Relaxed structures from a DFT study of CH3N(CH2)CH2CN(CH3)CH3 adsorbed on Ni(111)

They can include metastable forms and reference structures, such as a clean host or a free molecule. Learned potentials proposed many of the starting structures, and made any amorphous part.

A slab (C6H13N2Ni64, net moment 37.6 μB), relaxed in rev-vdW-DF2 with the first 32 atoms held:
85
Lattice="9.8909 0 0 -4.9455 8.5658 0 0 0 22.5" pbc="T T F"
Ni 0 0 6
Ni 2.473 0 6
Ni 4.946 0 6
Ni 7.418 0 6
Ni -1.236 2.141 6
Ni 1.236 2.141 6
Ni 3.709 2.141 6
Ni 6.182 2.141 6
Ni -2.473 4.283 6
Ni 0 4.283 6
Ni 2.473 4.283 6
Ni 4.946 4.283 6
Ni -3.709 6.424 6
Ni -1.236 6.424 6
Ni 1.236 6.424 6
Ni 3.709 6.424 6
Ni 0 1.428 8.019
Ni 2.473 1.428 8.019
Ni 4.946 1.428 8.019
Ni 7.418 1.428 8.019
Ni -1.236 3.569 8.019
Ni 1.236 3.569 8.019
Ni 3.709 3.569 8.019
Ni 6.182 3.569 8.019
Ni -2.473 5.71 8.019
Ni 0 5.71 8.019
Ni 2.473 5.71 8.019
Ni 4.946 5.71 8.019
Ni -3.709 7.852 8.019
Ni -1.236 7.852 8.019
Ni 1.236 7.852 8.019
Ni 3.709 7.852 8.019
Ni 1.239 0.702 10.039
Ni 6.167 0.704 10.043
Ni -0.003 2.849 10.014
Ni 2.481 2.843 10.018
Ni 4.95 2.851 10.028
Ni 7.416 2.853 10.023
Ni 1.242 4.991 10.018
Ni 3.721 4.992 10.019
Ni 6.188 5.009 10.038
Ni -0.005 7.139 10.047
Ni 2.479 7.142 10.008
Ni 4.958 7.145 10.04
Ni 3.711 0.698 10.054
Ni 8.669 0.703 10.052
Ni -1.233 5.012 10.053
Ni -2.458 7.134 10.052
Ni 7.401 0 12.005
Ni 3.712 2.142 12.019
Ni 6.176 2.14 12.028
Ni 1.243 2.171 11.99
Ni 8.638 2.157 12.015
Ni 0.019 4.256 12.004
Ni 2.491 4.27 12.024
Ni 4.958 4.288 12.026
Ni 7.414 4.271 12.021
Ni 1.282 6.399 11.983
Ni 3.698 6.397 11.99
Ni 2.452 0.008 12.1
Ni 9.837 0.024 12.146
Ni -3.7 6.44 12.104
Ni -1.178 6.38 12.155
Ni -0.012 8.544 12.169
C -3.323 7.653 13.545
C -0.279 8.021 14.021
N -1.071 6.775 14.133
N -4.527 8.324 14.088
H 1.416 1.615 14.319
H 4.318 6.5 14.353
H 0.722 7.859 14.445
H 4.164 0.292 14.53
H 0.613 5.593 14.598
C -2.444 7.032 14.621
C 0.687 0.993 14.862
H -0.961 4.814 14.912
H -2.867 6.062 14.935
C 4.475 7.45 14.887
H -0.254 1.553 14.967
C -0.405 5.761 14.977
H 3.507 7.955 15.017
H -2.383 7.679 15.525
H 1.082 0.75 15.867
H 4.917 7.249 15.883
H -0.362 6.107 16.028

A slab (C6H13N2Ni64, net moment 37.5 μB), relaxed in rev-vdW-DF2 with the first 32 atoms held:
85
Lattice="9.8909 0 0 -4.9455 8.5658 0 0 0 22.5" pbc="T T F"
Ni 0 0 6
Ni 2.473 0 6
Ni 4.946 0 6
Ni 7.418 0 6
Ni -1.236 2.141 6
Ni 1.236 2.141 6
Ni 3.709 2.141 6
Ni 6.182 2.141 6
Ni -2.473 4.283 6
Ni 0 4.283 6
Ni 2.473 4.283 6
Ni 4.946 4.283 6
Ni -3.709 6.424 6
Ni -1.236 6.424 6
Ni 1.236 6.424 6
Ni 3.709 6.424 6
Ni 0 1.428 8.019
Ni 2.473 1.428 8.019
Ni 4.946 1.428 8.019
Ni 7.418 1.428 8.019
Ni -1.236 3.569 8.019
Ni 1.236 3.569 8.019
Ni 3.709 3.569 8.019
Ni 6.182 3.569 8.019
Ni -2.473 5.71 8.019
Ni 0 5.71 8.019
Ni 2.473 5.71 8.019
Ni 4.946 5.71 8.019
Ni -3.709 7.852 8.019
Ni -1.236 7.852 8.019
Ni 1.236 7.852 8.019
Ni 3.709 7.852 8.019
Ni 1.235 0.716 10.029
Ni 3.712 0.711 10.011
Ni 6.19 0.709 10.02
Ni 8.661 0.709 10.028
Ni 0.011 2.872 10.049
Ni 2.476 2.865 10.03
Ni 4.955 2.866 10.047
Ni 7.431 2.851 10.022
Ni -1.217 4.988 10.032
Ni 3.719 4.991 10.033
Ni 6.181 4.986 10.047
Ni -2.47 7.134 10.008
Ni 0.02 7.126 10.033
Ni 4.936 7.131 10.031
Ni 1.247 4.999 10.062
Ni 2.469 7.12 10.064
Ni 2.471 0 12.023
Ni 4.942 0.019 11.998
Ni 7.431 0.007 12.024
Ni -1.217 2.134 12.029
Ni 1.247 2.132 12.02
Ni 3.711 2.103 11.991
Ni 6.214 2.12 12.016
Ni -2.443 4.267 12.008
Ni -3.689 6.447 11.993
Ni -1.271 6.438 11.981
Ni 4.944 8.555 12.029
Ni 2.515 4.263 12.097
Ni 5.011 4.252 12.149
Ni 3.72 6.398 12.105
Ni 0.025 4.295 12.168
Ni 1.191 6.457 12.151
C 3.329 5.191 13.546
C 0.283 4.822 14.018
N 4.533 4.52 14.091
N 1.077 6.067 14.129
H 3.535 2.663 14.32
H -0.716 4.982 14.448
H 5.581 6.343 14.355
H 0.788 3.983 14.522
C 2.448 5.81 14.621
H -0.609 7.248 14.592
C 4.262 3.286 14.866
C 5.419 5.395 14.892
H 2.869 6.78 14.936
H 0.964 8.029 14.904
H 5.202 2.727 14.976
H 6.385 4.888 15.03
C 0.41 7.083 14.971
H 2.384 5.163 15.524
H 3.862 3.53 15.868
H 4.972 5.601 15.884
H 0.366 6.737 16.022
